Relaxed structures: Fm-3m Au(110) on C2/c LiTa3O8(110)

3 cells of Au(110) on 1 of LiTa3O8(110), with [1-1-2] along [001]; the film is strained by +4.2% and −0.2% in the plane and −2.2% along its normal. The learned potential PET-MAD placed the film on the substrate, for up to three pairs of terminations. DFT then relaxed up to 6 Å on each side of the interface, with the rest of the substrate held and the rest of the film rigid, and the same atoms of each slab alone.

The interface (24 Au, 6 Li, 48 O and 18 Ta atoms), relaxed in r2SCAN+rVV10:
96
Lattice="5.0269 0 0 -0.0631 7.4212 0 0 0 48" pbc="T T F"
O 1.553 0.21 6.808
O 4.384 1.633 8.152
Ta 0.987 0.637 8.373
O 1.822 2.465 8.798
O -0.049 6.377 8.895
Li 0.864 4.193 9.056
O 2.62 0.104 9.583
O 4.011 4.068 9.591
Ta 3.462 2.24 9.696
Ta 3.546 5.955 10.044
O 1.813 5.09 10.612
O 0.058 1.329 10.666
O 2.62 2.249 11.491
O 4.388 6.093 11.69
Ta 1.045 1.495 12.287
Ta 1.056 5.082 12.416
O 0.29 3.396 12.477
O 1.878 7.146 12.511
O 4.471 0.894 13.29
O 2.642 4.855 13.361
Li 3.581 3.031 13.62
Ta 3.535 6.64 13.655
O 0.128 5.745 14.087
O 1.831 1.994 14.184
O 2.818 6.895 15.362
O 4.52 3.144 15.458
Ta 1.113 2.248 15.89
Li 1.067 5.857 15.926
O 2.007 4.034 16.184
O 0.24 0.573 16.256
O 2.782 1.715 16.99
Ta 3.626 3.79 17.148
O 4.344 5.513 17.056
Ta 3.581 7.387 17.174
O 0.268 2.819 17.892
O 1.958 6.609 17.953
O 4.506 0.136 18.924
O 2.754 3.768 18.863
Ta 1.131 2.99 19.642
Ta 1.085 6.587 19.668
O 1.993 1.241 19.826
O 0.367 4.864 19.76
O 4.534 2.383 20.561
O 2.705 6.343 20.632
Ta 3.662 0.707 20.926
Li 3.644 4.519 20.89
O 0.191 7.233 21.358
O 1.894 3.482 21.454
O 2.944 0.962 22.632
O 4.583 4.632 22.729
Ta 1.176 3.737 23.161
Li 1.131 7.346 23.196
O 0.304 2.061 23.526
O 2.07 5.522 23.455
O 2.841 3.219 24.293
O 4.422 6.978 24.345
Ta 3.656 5.284 24.407
Ta 3.725 1.446 24.492
O 0.333 4.283 25.137
O 2.13 0.687 25.285
O 4.682 1.624 26.164
O 2.892 5.266 26.201
Ta 1.179 4.416 26.78
Ta 1.31 0.67 27.059
O 2.15 2.801 27.157
O 0.662 6.292 27.216
O 4.756 3.963 27.923
O 2.951 0.438 27.952
Li 3.898 6.101 28.055
Ta 3.809 2.256 28.306
O 0.406 1.304 28.649
O 3.103 2.663 29.851
Au 3.608 5.96 31.391
Au 0.267 0.916 31.483
Au 1.859 3.51 31.474
Au 1.093 5.908 32.629
Au 2.778 0.965 32.736
Au 4.456 3.457 32.741
Au 0.282 0.964 34.233
Au 1.972 3.433 34.23
Au 3.592 5.899 34.216
Au 2.797 0.964 35.594
Au 4.474 3.445 35.601
Au 1.078 5.923 35.573
Au 0.285 0.999 37.057
Au 1.94 3.473 37.057
Au 3.595 5.946 37.057
Au 2.798 0.997 38.423
Au 4.453 3.471 38.423
Au 1.081 5.945 38.423
Au 0.286 0.99 40.009
Au 1.941 3.464 40.009
Au 3.596 5.938 40.009
Au 2.801 0.99 41.193
Au 4.456 3.463 41.193
Au 1.083 5.937 41.193

The slab of C2/c LiTa3O8(110) alone (6 Li, 48 O and 18 Ta atoms), relaxed in r2SCAN+rVV10:
72
Lattice="5.0269 0 0 -0.0631 7.4212 0 0 0 38.4" pbc="T T F"
O 1.553 0.21 7.603
O 4.384 1.633 8.947
Ta 0.987 0.637 9.168
O 1.822 2.465 9.593
O -0.049 6.377 9.69
Li 0.864 4.193 9.851
O 2.62 0.104 10.378
O 4.011 4.068 10.386
Ta 3.462 2.24 10.491
Ta 3.546 5.955 10.839
O 1.813 5.09 11.407
O 0.058 1.329 11.461
O 2.62 2.249 12.286
O 4.388 6.093 12.485
Ta 1.045 1.495 13.082
Ta 1.056 5.082 13.211
O 0.29 3.396 13.272
O 1.878 7.146 13.306
O 4.471 0.894 14.085
O 2.642 4.855 14.156
Li 3.581 3.031 14.415
Ta 3.535 6.64 14.45
O 0.128 5.745 14.883
O 1.831 1.994 14.979
O 2.818 6.895 16.157
O 4.52 3.144 16.253
Ta 1.113 2.248 16.686
Li 1.067 5.857 16.721
O 2.007 4.034 16.979
O 0.24 0.573 17.051
O 2.782 1.715 17.785
Ta 3.626 3.79 17.943
O 4.344 5.513 17.851
Ta 3.581 7.387 17.969
O 0.268 2.819 18.687
O 1.958 6.609 18.748
O 4.506 0.136 19.719
O 2.754 3.768 19.658
Ta 1.131 2.99 20.437
Ta 1.085 6.587 20.463
O 1.993 1.241 20.621
O 0.367 4.864 20.555
O 4.534 2.383 21.355
O 2.705 6.343 21.427
Ta 3.662 0.707 21.721
Li 3.644 4.519 21.685
O 1.894 3.482 22.249
O 0.191 7.233 22.153
O 2.944 0.962 23.427
O 4.583 4.632 23.523
Ta 1.176 3.737 23.956
Li 1.131 7.346 23.991
O 2.07 5.522 24.25
O 0.304 2.061 24.321
O 2.839 3.227 25.095
O 4.418 6.974 25.137
Ta 3.653 5.283 25.2
Ta 3.727 1.449 25.309
O 0.328 4.283 25.935
O 2.145 0.714 26.114
O 4.708 1.627 26.94
O 2.886 5.292 26.996
Ta 1.155 4.433 27.586
Ta 1.303 0.721 27.901
O 2.143 2.856 28.024
O 0.678 6.321 28.01
Li 3.838 6.178 28.584
O 4.74 4.007 28.723
O 2.943 0.488 28.797
Ta 3.782 2.313 29.237
O 0.395 1.336 29.458
O 3.191 2.712 30.796

The strained slab of Fm-3m Au(110) alone (24 Au atoms), relaxed in r2SCAN+rVV10:
24
Lattice="5.0269 0 0 -0.0631 7.4212 0 0 0 23.04" pbc="T T F"
Au 0.32 0.961 6.655
Au 1.974 3.434 6.655
Au 3.629 5.908 6.655
Au 2.833 0.961 7.856
Au 4.487 3.434 7.856
Au 1.115 5.908 7.856
Au 0.318 0.962 9.425
Au 1.973 3.435 9.425
Au 3.627 5.909 9.425
Au 2.831 0.963 10.764
Au 4.486 3.436 10.764
Au 1.113 5.91 10.764
Au 0.317 0.963 12.25
Au 1.972 3.436 12.25
Au 3.626 5.91 12.25
Au 2.83 0.961 13.616
Au 4.485 3.435 13.616
Au 1.112 5.909 13.616
Au 0.318 0.954 15.202
Au 1.973 3.428 15.202
Au 3.627 5.902 15.202
Au 2.833 0.953 16.386
Au 4.487 3.427 16.386
Au 1.115 5.901 16.386

The slab of C2/c LiTa3O8(110) alone (6 Li, 48 O and 18 Ta atoms), relaxed in r2SCAN+rVV10:
72
Lattice="5.0269 0 0 -0.0631 7.4212 0 0 0 38.4" pbc="T T F"
O 1.691 0.329 7.607
Li 3.03 1.61 7.702
O 4.431 1.613 8.895
Ta 0.999 0.579 9.218
O 1.977 2.326 9.452
O 4.927 6.402 9.625
O 2.612 0.042 10.389
O 3.97 4.04 10.398
Ta 3.5 2.246 10.547
Ta 3.556 5.883 10.832
O 0.108 1.31 11.403
O 1.842 5.128 11.493
O 2.619 2.244 12.268
O 4.397 6.093 12.481
Ta 1.033 1.482 13.099
Ta 1.049 5.064 13.207
O 0.282 3.367 13.272
O 1.874 7.171 13.337
O 4.471 0.894 14.088
O 2.642 4.855 14.159
Li 3.581 3.031 14.417
Ta 3.535 6.64 14.453
O 0.128 5.745 14.885
O 1.831 1.994 14.982
O 2.818 6.895 16.159
O 4.52 3.144 16.256
Ta 1.113 2.248 16.688
Li 1.067 5.857 16.724
O 2.007 4.034 16.982
O 0.24 0.573 17.053
O 2.782 1.715 17.788
Ta 3.626 3.79 17.946
O 4.344 5.513 17.853
Ta 3.581 7.387 17.972
O 0.268 2.819 18.689
O 1.958 6.609 18.751
O 4.506 0.136 19.722
O 2.754 3.768 19.661
Ta 1.131 2.99 20.44
Ta 1.085 6.587 20.466
O 1.993 1.241 20.623
O 0.367 4.864 20.558
O 4.534 2.383 21.358
O 2.705 6.343 21.43
Ta 3.662 0.707 21.723
Li 3.644 4.519 21.688
O 0.191 7.233 22.156
O 1.894 3.482 22.252
O 2.944 0.962 23.43
O 4.583 4.632 23.526
Ta 1.176 3.737 23.959
Li 1.131 7.346 23.994
O 0.304 2.061 24.324
O 2.07 5.522 24.252
O 2.844 3.204 25.068
O 4.424 7.002 25.148
Ta 3.658 5.296 25.209
Ta 3.738 1.459 25.3
O 0.322 4.287 25.942
O 2.144 0.724 26.14
O 2.865 5.248 26.923
O 4.648 1.654 27.009
Ta 1.15 4.511 27.591
Ta 1.267 0.728 27.86
O 2.145 2.908 28.012
O 0.724 6.354 27.999
O 4.799 3.984 28.788
O 2.789 0.626 28.953
Ta 3.77 2.381 29.18
O 0.332 1.35 29.522
Li 1.758 1.303 30.717
O 3.068 2.636 30.786
